Relaxed crystal structures

Sr4YO4N (I4/m), relaxed in r2SCAN:
{"group": "I4/m", "cell": {"a": 8.121, "c": 5.062}, "sites": [["Y", "2a", 0, 0, 0], ["N", "2b", 0, 0, 0.5], ["Sr", "8h", 0.2033, 0.4004, 0], ["O", "8h", 0.2782, 0.0912, 0]]}

LiSr3YMg7N8 (P3m1), relaxed in r2SCAN:
{"group": "P3m1", "cell": {"a": 7.222, "c": 6.11}, "sites": [["Y", "1a", 0, 0, 0.0032], ["Sr", "3d", 0.5034, 0.4966, -0.007], ["N", "3d", 0.1614, 0.8386, 0.2721], ["N", "1c", "2/3", "1/3", 0.2801], ["N", "3d", 0.8447, 0.1553, 0.7433], ["N", "1b", "1/3", "2/3", 0.7109], ["Mg", "3d", 0.165, 0.835, 0.6328], ["Li", "1c", "2/3", "1/3", 0.6382], ["Mg", "3d", 0.8272, 0.1728, 0.3795], ["Mg", "1b", "1/3", "2/3", 0.3623]]}

NaSr2YMg8N8 (C2/m), relaxed in r2SCAN:
{"group": "C2/m", "cell": {"a": 12.405, "b": 7.109, "c": 6.173, "beta": 89.55}, "sites": [["Y", "2a", 0, 0, 0], ["Na", "2b", 0, 0.5, 0], ["Sr", "4e", 0.25, 0.25, 0], ["N", "4i", 0.1595, 0, 0.2592], ["N", "4i", 0.6697, 0, 0.2988], ["N", "8j", 0.4192, 0.2606, 0.267], ["Mg", "4i", 0.1665, 0, 0.6217], ["Mg", "4i", 0.6597, 0, 0.6462], ["Mg", "8j", 0.4189, 0.2427, 0.6409]]}

LiSr3Ca2YMg11N12 (Cm), relaxed in r2SCAN:
{"group": "Cm", "cell": {"a": 6.18, "b": 10.69, "c": 12.28, "beta": 89.92}, "sites": [["Y", "2a", -0.0077, 0, 0.0104], ["Ca", "4b", 0.0015, 0.3368, 0.0046], ["Sr", "2a", 0.002, 0, 0.4983], ["Sr", "4b", -0.0015, 0.3321, 0.4966], ["N", "2a", 0.3138, 0, 0.1228], ["N", "4b", 0.3416, 0.3352, 0.1232], ["Li", "2a", 0.6585, 0, 0.1722], ["Mg", "4b", 0.6708, 0.3288, 0.176], ["Mg", "2a", 0.3426, 0, 0.3046], ["Mg", "4b", 0.3296, 0.3429, 0.3048], ["N", "2a", 0.6649, 0, 0.364], ["N", "4b", 0.6678, 0.3323, 0.3515], ["N", "2a", 0.3334, 0, 0.6469], ["N", "4b", 0.3324, 0.3328, 0.6469], ["Mg", "2a", 0.6676, 0, 0.6894], ["Mg", "4b", 0.665, 0.3342, 0.6902], ["Mg", "2a", 0.334, 0, 0.8271], ["Mg", "4b", 0.3315, 0.331, 0.8272], ["N", "2a", 0.6719, 0, 0.8759], ["N", "4b", 0.6624, 0.3363, 0.8748]]}

Li4Sr2YAlSiN6 (Cm), relaxed in r2SCAN:
{"group": "Cm", "cell": {"a": 6.185, "b": 10.755, "c": 5.777, "beta": 86.43}, "sites": [["Y", "2a", 0, 0, 0], ["Sr", "4b", -0.0286, 0.3177, -0.1033], ["Si", "2a", 0.2668, 0, 0.55], ["Al", "2a", 0.6036, 0, 0.2842], ["N", "2a", 0.2965, 0, 0.2347], ["N", "2a", 0.5525, 0, 0.6087], ["N", "4b", 0.1299, 0.1312, 0.6668], ["N", "4b", 0.7727, 0.1414, 0.1813], ["Li", "4b", 0.3277, 0.3765, 0.5304], ["Li", "4b", 0.6589, 0.3025, 0.3366]]}

Li4Sr3Si2N6 (Cm), relaxed in r2SCAN:
{"group": "Cm", "cell": {"a": 6.357, "b": 10.526, "c": 5.902, "beta": 85.97}, "sites": [["Sr", "2a", 0, 0, 0], ["Sr", "4b", -0.0303, 0.3193, -0.1053], ["Si", "2a", 0.2711, 0, 0.5495], ["Si", "2a", 0.5984, 0, 0.2934], ["N", "2a", 0.3209, 0, 0.2432], ["N", "2a", 0.5567, 0, 0.5981], ["N", "4b", 0.1441, 0.1377, 0.6537], ["N", "4b", 0.7308, 0.1384, 0.1971], ["Li", "4b", 0.3274, 0.369, 0.5261], ["Li", "4b", 0.6859, 0.305, 0.3378]]}

Li4Sr2YAlSiN6 (Cm), relaxed in r2SCAN:
{"group": "Cm", "cell": {"a": 5.897, "b": 10.039, "c": 6.155, "beta": 88.65}, "sites": [["Y", "2a", 0.5, 0, 0], ["Sr", "4b", -0.0702, 0.3101, 0.4804], ["Si", "2a", 0.0618, 0, 0.2807], ["Al", "2a", 0.8197, 0, 0.6307], ["N", "2a", 0.1341, 0, 0.5699], ["N", "2a", 0.7523, 0, 0.308], ["N", "4b", 0.172, 0.1405, 0.1555], ["N", "4b", 0.7078, 0.1486, 0.7774], ["Li", "4b", 0.0929, 0.1623, 0.8409], ["Li", "4b", 0.8241, 0.194, 0.0786]]}

Li2Sr3CaY2Mg10N12 (C2/m), relaxed in r2SCAN:
{"group": "C2/m", "cell": {"a": 6.154, "b": 10.687, "c": 12.198, "beta": 90.18}, "sites": [["Ca", "2a", 0, 0, 0], ["Y", "4g", 0, 0.3379, 0], ["Sr", "2c", 0, 0, 0.5], ["Sr", "4h", 0, 0.3314, 0.5], ["N", "4i", 0.3344, 0, 0.1187], ["N", "8j", 0.332, 0.3249, 0.1187], ["Li", "4i", 0.6717, 0, 0.1711], ["Mg", "8j", 0.662, 0.3358, 0.1747], ["Mg", "4i", 0.3483, 0, 0.3059], ["Mg", "8j", 0.3235, 0.3385, 0.3049], ["N", "4i", 0.6673, 0, 0.362], ["N", "8j", 0.6649, 0.334, 0.3495]]}

Li2Sr3Y2Mg11N12 (C2/m), relaxed in r2SCAN:
{"group": "C2/m", "cell": {"a": 6.109, "b": 10.626, "c": 12.147, "beta": 90.39}, "sites": [["Mg", "2a", 0, 0, 0], ["Y", "4g", 0, 0.3389, 0], ["Sr", "2c", 0, 0, 0.5], ["Sr", "4h", 0, 0.3314, 0.5], ["N", "4i", 0.3223, 0, 0.1137], ["N", "8j", 0.3299, 0.3271, 0.1172], ["Li", "4i", 0.6805, 0, 0.1673], ["Mg", "8j", 0.6572, 0.3375, 0.1715], ["Mg", "4i", 0.347, 0, 0.3045], ["Mg", "8j", 0.3215, 0.3379, 0.3037], ["N", "4i", 0.6663, 0, 0.3614], ["N", "8j", 0.6641, 0.3342, 0.348]]}

Li2Sr3CaY2Mg10N12 (P3m1), relaxed in r2SCAN:
{"group": "P3m1", "cell": {"a": 3.556, "c": 36.598}, "sites": [["N", "1a", 0, 0, 0], ["Ca", "1c", "2/3", "1/3", 0.0412], ["N", "1b", "1/3", "2/3", 0.0879], ["Mg", "1a", 0, 0, 0.1011], ["Mg", "1b", "1/3", "2/3", 0.1475], ["N", "1a", 0, 0, 0.165], ["Sr", "1c", "2/3", "1/3", 0.2114], ["N", "1b", "1/3", "2/3", 0.2632], ["Mg", "1a", 0, 0, 0.2766], ["Mg", "1b", "1/3", "2/3", 0.3229], ["N", "1a", 0, 0, 0.3404], ["Sr", "1c", "2/3", "1/3", 0.3868], ["N", "1b", "1/3", "2/3", 0.4386], ["Mg", "1a", 0, 0, 0.452], ["Mg", "1b", "1/3", "2/3", 0.4983], ["N", "1a", 0, 0, 0.5158], ["Sr", "1c", "2/3", "1/3", 0.5622], ["N", "1b", "1/3", "2/3", 0.6141], ["Mg", "1a", 0, 0, 0.6273], ["Mg", "1b", "1/3", "2/3", 0.6739], ["N", "1a", 0, 0, 0.69], ["Li", "1c", "2/3", "1/3", 0.712], ["Mg", "1a", 0, 0, 0.7505], ["N", "1c", "2/3", "1/3", 0.7682], ["Y", "1b", "1/3", "2/3", 0.8134], ["N", "1a", 0, 0, 0.845], ["Y", "1c", "2/3", "1/3", 0.89], ["N", "1b", "1/3", "2/3", 0.9212], ["Li", "1a", 0, 0, 0.9435], ["Mg", "1b", "1/3", "2/3", 0.9819]]}
